Relaxed structures from a DFT study of a Si vacancy near the interface of SiO2 on the polar faces of 4H-SiC

They can include metastable forms and reference structures, such as a clean host or a free molecule. Learned potentials proposed many of the starting structures, and made any amorphous part.

A periodic cell (C182H16O126Si239, charge -1, net moment 3 μB), relaxed in HSE06:
563
Lattice="10.6704 11.089 0 -11.524 11.089 0 -0.8096 0.6209 25.9901" pbc="T T T"
C 4.058 4.633 0.511
C 3.631 15.722 0.513
C 3.166 7.624 0.636
C 2.74 18.713 0.638
C 0.968 5.299 0.733
C -4.944 6.862 0.713
C 6.153 6.862 0.711
C -2.826 9.031 0.712
C 8.272 9.031 0.711
C -3.561 12.135 0.742
C 7.536 12.135 0.743
C -6.59 12.721 0.657
C 4.508 12.722 0.657
C 0.542 16.388 0.733
C 1.885 2.38 0.772
C -1.084 3.052 0.802
C -1.914 6.067 0.816
C 0.181 8.289 0.814
C -5.793 9.816 0.791
C 5.304 9.816 0.789
C -8.781 10.56 0.772
C 2.317 10.56 0.77
C -0.674 11.202 0.778
C 10.423 11.202 0.779
C 1.46 13.47 0.772
C -1.51 14.14 0.801
C -4.493 14.978 0.787
C 6.604 14.979 0.79
C -2.341 17.156 0.814
C -0.245 19.378 0.815
Si 2.75 5.851 1.181
Si -7.898 13.986 1.243
Si 3.2 13.985 1.245
Si 2.324 16.94 1.182
Si -6.223 8.086 1.343
Si 4.874 8.086 1.341
Si -4.065 10.326 1.283
Si 7.032 10.326 1.283
Si -5.79 16.217 1.302
Si 5.308 16.217 1.305
Si 0.606 3.579 1.398
Si -2.362 4.319 1.403
Si -0.228 6.584 1.447
Si -3.245 7.321 1.359
Si 1.893 8.818 1.354
Si -1.117 9.499 1.388
Si -7.064 11.043 1.373
Si 4.034 11.043 1.372
Si -10.066 11.751 1.394
Si 1.032 11.75 1.393
Si -4.928 13.264 1.362
Si 6.169 13.264 1.363
Si 0.18 14.668 1.398
Si -2.788 15.408 1.401
Si -0.654 17.673 1.446
Si -3.672 18.41 1.357
Si 1.466 19.907 1.356
Si -1.544 20.589 1.388
Si -1.892 12.454 1.51
Si 9.204 12.454 1.511
C 2.749 5.841 3.128
C 2.323 16.931 3.131
C -3.223 7.318 3.239
C -6.221 8.071 3.223
C 4.876 8.072 3.219
C 1.904 8.805 3.237
C -4.064 10.312 3.198
C 7.033 10.313 3.196
C -7.063 11.035 3.248
C 4.034 11.036 3.247
C -4.93 13.239 3.243
C 6.166 13.24 3.245
C -7.904 13.985 3.166
C 3.194 13.987 3.168
C -5.798 16.199 3.198
C 5.299 16.199 3.202
C -3.649 18.408 3.236
C 1.478 19.893 3.239
C 0.618 3.608 3.271
C -2.363 4.356 3.271
C -0.223 6.571 3.296
C -1.1 9.52 3.265
C -10.057 11.756 3.269
C 1.041 11.757 3.267
C -1.923 12.476 3.341
C 9.174 12.477 3.341
C 0.192 14.697 3.272
C -2.789 15.445 3.269
C -0.649 17.659 3.295
C -1.525 20.61 3.264
Si 2.341 4.124 3.826
Si 4.447 6.341 3.827
Si -4.506 8.571 3.841
Si 6.59 8.571 3.839
Si -6.216 14.475 3.847
Si 1.914 15.213 3.829
Si 4.02 17.429 3.83
Si 0.209 1.895 3.929
Si -0.653 4.843 3.9
Si -3.661 5.594 3.861
Si 1.496 7.071 3.856
Si -1.517 7.803 3.895
Si -7.492 9.306 3.872
Si 3.606 9.306 3.87
Si 0.617 10.026 3.885
Si 8.725 10.75 3.905
Si -2.372 10.75 3.906
Si -5.354 11.517 3.868
Si 5.743 11.517 3.869
Si -8.34 12.267 3.863
Si 2.757 12.267 3.863
Si -0.217 12.984 3.929
Si -3.227 13.722 3.897
Si 7.87 13.721 3.899
Si 4.882 14.475 3.851
Si -1.08 15.932 3.899
Si -4.088 16.683 3.858
Si 1.069 18.16 3.857
Si -1.943 18.893 3.892
Si 0.19 21.114 3.887
C 2.343 4.122 5.73
C -3.656 5.595 5.748
C 4.452 6.343 5.723
C 1.494 7.073 5.745
C -4.508 8.565 5.737
C 6.589 8.565 5.732
C -6.213 14.466 5.74
C 4.885 14.468 5.747
C 1.916 15.214 5.736
C -4.083 16.685 5.744
C 4.026 17.431 5.73
C 1.067 18.161 5.748
C 0.2 1.896 5.798
C -0.655 4.849 5.774
C -1.513 7.807 5.773
C -7.49 9.303 5.762
C 3.607 9.303 5.757
C 0.619 10.031 5.773
C -2.375 10.754 5.782
C 8.724 10.754 5.779
C -5.355 11.505 5.755
C 5.742 11.504 5.755
C -8.341 12.26 5.761
C 2.755 12.262 5.759
C -0.227 12.986 5.798
C -3.229 13.721 5.773
C 7.869 13.72 5.775
C -1.083 15.938 5.773
C -1.938 18.896 5.768
C 0.194 21.117 5.777
Si 0.642 3.628 6.384
Si -2.369 4.36 6.377
Si 2.764 5.84 6.381
Si -0.213 6.578 6.376
Si -3.232 7.327 6.365
Si -6.212 8.066 6.373
Si 4.884 8.066 6.375
Si 1.907 8.8 6.389
Si -1.086 9.531 6.403
Si -4.083 10.277 6.399
Si 7.016 10.275 6.399
Si -7.061 11.026 6.393
Si 4.034 11.025 6.393
Si -10.042 11.756 6.407
Si 1.055 11.757 6.407
Si -1.946 12.485 6.389
Si 9.151 12.482 6.391
Si -4.94 13.226 6.38
Si 6.158 13.222 6.385
Si -7.911 13.981 6.389
Si 3.186 13.979 6.392
Si 0.213 14.718 6.384
Si -2.799 15.452 6.378
Si -5.798 16.198 6.358
Si 5.302 16.198 6.364
Si 2.336 16.932 6.385
Si -0.644 17.668 6.374
Si -3.659 18.418 6.361
Si 1.48 19.886 6.392
Si -1.515 20.619 6.403
C -0.208 6.584 8.247
C -3.234 7.333 8.237
C -5.801 16.196 8.227
C 5.3 16.2 8.243
C -0.638 17.672 8.245
C -3.658 18.427 8.223
C 0.646 3.628 8.257
C -2.365 4.357 8.25
C 2.761 5.836 8.264
C -6.209 8.064 8.264
C 4.887 8.063 8.266
C -9.188 8.797 8.278
C 1.906 8.803 8.265
C -1.085 9.537 8.283
C -4.083 10.28 8.286
C 7.017 10.277 8.278
C -7.062 11.02 8.285
C 4.03 11.02 8.277
C -10.044 11.759 8.291
C 1.052 11.761 8.292
C -1.948 12.482 8.257
C 9.149 12.479 8.258
C -4.943 13.215 8.258
C 6.153 13.211 8.263
C -7.91 13.973 8.283
C 3.187 13.974 8.286
C 0.217 14.719 8.258
C -2.795 15.45 8.252
C 2.334 16.931 8.279
C -1.512 20.624 8.283
Si -1.054 3.104 8.85
Si -1.93 6.116 8.825
Si 6.565 14.943 8.837
Si -4.538 14.951 8.838
Si -2.366 17.211 8.829
Si 1.061 5.348 8.914
Si -4.931 6.83 8.888
Si -7.907 7.566 8.915
Si 3.188 7.565 8.913
Si 0.206 8.304 8.906
Si -2.799 9.047 8.903
Si -5.788 9.784 8.921
Si 5.308 9.78 8.932
Si -8.765 10.523 8.915
Si 2.335 10.52 8.917
Si -11.761 11.266 8.909
Si -0.664 11.268 8.909
Si -3.65 12.008 8.916
Si 7.446 11.998 8.924
Si -6.641 12.741 8.94
Si 4.454 12.732 8.947
Si -9.613 13.491 8.924
Si 1.483 13.49 8.926
Si -1.486 14.198 8.851
Si -7.488 15.701 8.915
Si 3.608 15.696 8.918
Si 0.626 16.437 8.911
Si -5.357 17.917 8.886
Si -0.228 19.39 8.902
Si -3.232 20.134 8.905
C -1.042 3.092 10.706
C -1.932 6.121 10.67
C 3.032 7.522 10.746
C -1.474 14.186 10.708
C -4.543 14.922 10.686
C 6.558 14.935 10.684
C -2.349 17.216 10.675
C -5.235 17.8 10.714
C 1.05 5.332 10.819
C -4.929 6.83 10.782
C -7.902 7.569 10.818
C 0.185 8.305 10.793
C -2.806 9.045 10.794
C -5.789 9.783 10.823
C 5.345 9.936 10.77
C -8.768 10.524 10.801
C 2.322 10.53 10.803
C -11.761 11.275 10.796
C -0.671 11.278 10.797
C -3.645 12.007 10.822
C 7.462 12.012 10.832
C -9.615 13.496 10.826
C 1.479 13.502 10.828
C -7.485 15.69 10.818
C 3.613 15.702 10.821
C 0.631 16.432 10.817
C -0.227 19.386 10.788
C -3.221 20.136 10.798
C -6.644 12.735 10.865
C 4.444 12.747 10.872
Si -2.362 4.353 11.087
Si -2.798 15.452 11.088
Si -5.323 5.091 11.385
Si -0.249 6.564 11.392
Si -3.212 7.298 11.383
Si -9.199 8.8 11.415
Si 1.91 8.805 11.425
Si -1.087 9.546 11.392
Si -4.078 10.279 11.437
Si -10.051 11.765 11.405
Si 1.045 11.766 11.406
Si -4.918 13.248 11.446
Si 6.177 13.245 11.447
Si -5.76 16.186 11.394
Si 2.34 16.934 11.45
Si -0.68 17.651 11.393
Si -3.651 18.401 11.401
Si -1.51 20.632 11.391
Si -1.507 1.427 11.452
Si 0.604 3.62 11.453
Si 2.78 5.848 11.453
Si -6.194 8.059 11.46
Si 7.015 10.262 11.453
Si -7.075 10.998 11.478
Si 4.018 10.98 11.49
Si -1.938 12.518 11.45
Si -7.922 13.991 11.495
Si 3.173 13.994 11.498
Si 0.175 14.713 11.454
C -2.355 4.339 12.81
C -2.787 15.432 12.811
C -5.277 5.082 13.264
C -0.281 6.533 13.293
C -3.194 7.269 13.278
C -9.216 8.796 13.288
C 1.88 8.801 13.299
C -1.084 9.56 13.259
C -4.079 10.28 13.325
C 7.029 10.282 13.344
C -10.045 11.768 13.262
C 1.046 11.77 13.263
C -5.707 16.172 13.274
C -0.707 17.621 13.292
C -3.619 18.364 13.299
C -1.503 20.649 13.258
C -1.509 1.456 13.426
C 0.567 3.627 13.407
C 2.788 5.859 13.351
C -6.176 8.055 13.402
C -7.077 10.98 13.401
C 4.014 10.988 13.411
C -1.943 12.544 13.425
C -4.902 13.264 13.375
C 6.195 13.267 13.379
C 0.136 14.717 13.406
C 2.36 16.949 13.353
C -7.94 14.01 13.456
C 3.154 14.016 13.46
C 4.926 8.074 13.714
Si -0.9 4.794 13.837
Si -3.456 5.436 13.785
Si -1.497 7.815 13.837
Si -1.332 15.884 13.837
Si -3.888 16.532 13.788
Si -1.921 18.905 13.844
Si -2.74 2.881 13.866
Si -6.541 6.297 13.915
Si 4.553 6.3 13.932
Si 1.43 7.073 13.887
Si -10.477 10.046 13.877
Si 0.616 10.046 13.879
Si -2.369 10.777 13.922
Si 8.737 10.78 13.928
Si -3.17 13.974 13.866
Si 0.996 18.161 13.888
Si 0.227 1.876 13.988
Si 2.251 4.203 14.034
Si -4.431 8.526 13.953
Si 6.677 8.536 14.005
Si -7.541 9.215 14.027
Si -5.354 11.521 13.963
Si 5.742 11.516 13.961
Si -8.362 12.239 13.957
Si 2.733 12.24 13.958
Si -0.204 12.964 13.989
Si -6.174 14.502 13.955
Si 4.923 14.503 13.953
Si 1.819 15.287 14.035
Si 3.544 9.233 14.073
C -2.374 4.408 15.125
C -2.803 15.494 15.127
H 1.27 7.13 15.337
H 0.842 18.233 15.335
O -6.306 6.161 15.546
O -1.557 7.945 15.469
O -10.417 10.212 15.522
O 0.645 10.222 15.524
O -1.926 19.047 15.476
O 0.429 1.655 15.649
O 4.747 6.083 15.568
O -4.105 8.561 15.585
O 7.064 8.578 15.63
O -7.771 8.937 15.647
O -2.367 10.515 15.554
O 8.787 10.531 15.563
O -5.463 11.536 15.582
O 5.637 11.547 15.581
O -8.569 12.119 15.588
O 2.515 12.127 15.589
O -6.011 14.668 15.593
O 5.085 14.719 15.585
O 1.997 4.48 15.655
O 3.226 9.007 15.701
O -0.007 12.751 15.653
O 1.563 15.577 15.653
Si -2.609 9.004 16.114
Si -2.969 20.11 16.135
H -2.391 4.449 16.21
Si -9.993 11.632 16.21
Si 1.096 11.632 16.212
H -2.818 15.532 16.212
Si -6.355 15.944 16.525
Si 4.755 16.001 16.511
H -0.707 1.759 17.073
Si 2.403 5.123 17.092
O 2.45 6.737 17.105
Si -8.026 8.245 17.104
Si 3.044 8.252 17.129
Si -5.313 11.849 17.143
Si 5.789 11.856 17.139
H -1.136 12.85 17.071
Si 1.971 16.224 17.086
O 2.014 17.838 17.088
O -4.076 12.865 17.329
O 7.023 12.878 17.326
O -7.658 15.609 17.424
O 3.449 15.659 17.399
O -4.835 5.276 17.651
O -2.347 8.949 17.684
O -6.64 12.572 17.746
O 4.459 12.576 17.739
O -5.267 16.319 17.656
O -2.707 20.05 17.705
O -6.571 8.191 17.793
O 4.516 8.21 17.788
O -9.876 11.488 17.813
O 1.229 11.479 17.813
O -1.077 1.569 17.944
O -5.052 10.418 17.869
O 6.058 10.43 17.866
O -1.505 12.649 17.941
O -9.023 9.093 18.058
O 2.041 9.059 18.117
O 1.498 4.581 18.323
O 1.079 15.68 18.323
Si -2.917 13.25 18.384
Si 8.181 13.258 18.382
O -2.391 3.791 18.516
O -2.816 14.871 18.518
Si -5.531 9.075 18.637
Si 5.571 9.084 18.622
O -2.154 6.49 18.717
O -2.582 17.574 18.709
Si -2.713 7.998 18.93
Si -9.626 10.316 18.93
Si 1.468 10.319 18.946
Si -3.126 19.088 18.926
O -4.323 8.082 19.036
O -4.737 19.18 19.005
Si 4.118 13.315 19.141
Si -5.232 5.047 19.244
Si -6.985 13.309 19.151
O -8.549 13.683 19.293
O 2.556 13.696 19.28
Si -5.661 16.12 19.251
O 5.038 14.587 19.428
Si -2.414 5.083 19.489
O -6.065 14.575 19.46
Si -2.841 16.17 19.485
Si 1.874 3.71 19.648
Si 1.452 14.805 19.647
H -6.278 5.951 19.712
O 0.058 10.056 19.679
H -6.704 17.034 19.71
O -0.362 21.104 19.656
O -3.343 12.548 19.78
O 7.754 12.559 19.779
O -6.243 9.547 19.994
O 4.869 9.559 19.986
O -3.891 5.242 20.13
O -4.316 16.326 20.13
O 0.517 3.014 20.19
O -8.593 10.651 20.155
O 2.513 10.665 20.16
O 0.094 14.108 20.186
O -2.057 8.611 20.258
O -6.571 12.242 20.282
O 4.533 12.256 20.277
O -2.486 19.681 20.273
O -1.75 15.95 20.649
O -1.327 4.858 20.656
Si -7.046 10.759 20.669
Si 4.062 10.768 20.662
Si -1.016 9.7 20.826
Si -1.437 20.777 20.815
O 2.427 4.659 20.872
O 2.004 15.75 20.873
Si -0.522 3.604 21.294
O -1.861 10.981 21.335
O 9.248 10.98 21.309
Si -2.855 12.26 21.284
Si 8.248 12.257 21.278
Si -0.948 14.696 21.289
O -1.557 2.463 21.741
O -1.987 13.557 21.735
O 1.053 6.699 21.766
O 0.63 17.789 21.766
O -0.249 9.011 22.076
O -0.667 20.103 22.073
Si 1.653 5.247 22.174
O -6.582 10.68 22.22
O 4.522 10.686 22.215
O -4.184 12.038 22.204
O 6.924 12.028 22.203
Si 1.228 16.336 22.175
O 0.41 4.221 22.488
O -0.016 15.311 22.485
Si 0.193 7.634 22.767
Si -0.23 18.725 22.767
Si -5.477 11.531 23.064
Si 5.625 11.531 23.062
O -1.124 6.788 23.225
O -1.547 17.879 23.224
O 2.535 5.494 23.508
O 2.108 16.583 23.51
O -6.305 12.657 23.843
O 4.798 12.66 23.839
O 1.146 7.92 24.049
O -2.265 4.46 24.127
O -2.689 15.55 24.127
O 0.721 19.01 24.05
O -7.406 14.789 24.241
O 3.692 14.789 24.241
O -1.34 2.033 24.34
O -6.025 5.997 24.325
O -7.165 8.187 24.287
O 3.931 8.186 24.285
O -4.425 8.25 24.303
O 2.377 10.117 24.349
O -4.93 10.655 24.293
O 6.167 10.655 24.293
O -1.767 13.121 24.337
O -6.452 17.085 24.323
O -4.852 19.339 24.302
O -8.72 10.118 24.352
O -2.387 10.379 24.359
O -11.099 11.251 24.353
O -0.001 11.253 24.352
O -8.898 12.672 24.384
O 2.203 12.67 24.382
O -2.814 21.469 24.358
Si -1.506 5.875 24.494
Si -1.93 16.965 24.493
Si -7.846 16.263 24.616
Si 3.251 16.263 24.618
Si -5.783 7.517 24.839
Si 5.314 7.517 24.837
Si -8.659 8.565 24.781
Si 2.437 8.564 24.779
Si -3.785 9.677 24.849
Si 7.312 9.678 24.848
Si -7.445 13.293 24.765
Si 3.656 13.293 24.763
Si -9.6 11.324 24.923
Si 1.499 11.324 24.921
Si -1.466 11.63 24.909
Si 9.631 11.631 24.909
Si -2.3 3.122 25.071
Si -2.726 14.211 25.07
O -0.1 5.666 25.312
O -0.524 16.756 25.312
O -2.545 6.761 25.373
O -4.075 13.232 25.357
O 7.021 13.233 25.358
O -2.969 17.852 25.372
H 0.992 3.009 25.668
H -0.649 8.865 25.71
H -6.632 10.448 25.689
H 4.465 10.449 25.687
H 0.568 14.099 25.668
H -5.272 15.586 25.684
H 5.825 15.587 25.686
H -1.073 19.955 25.711
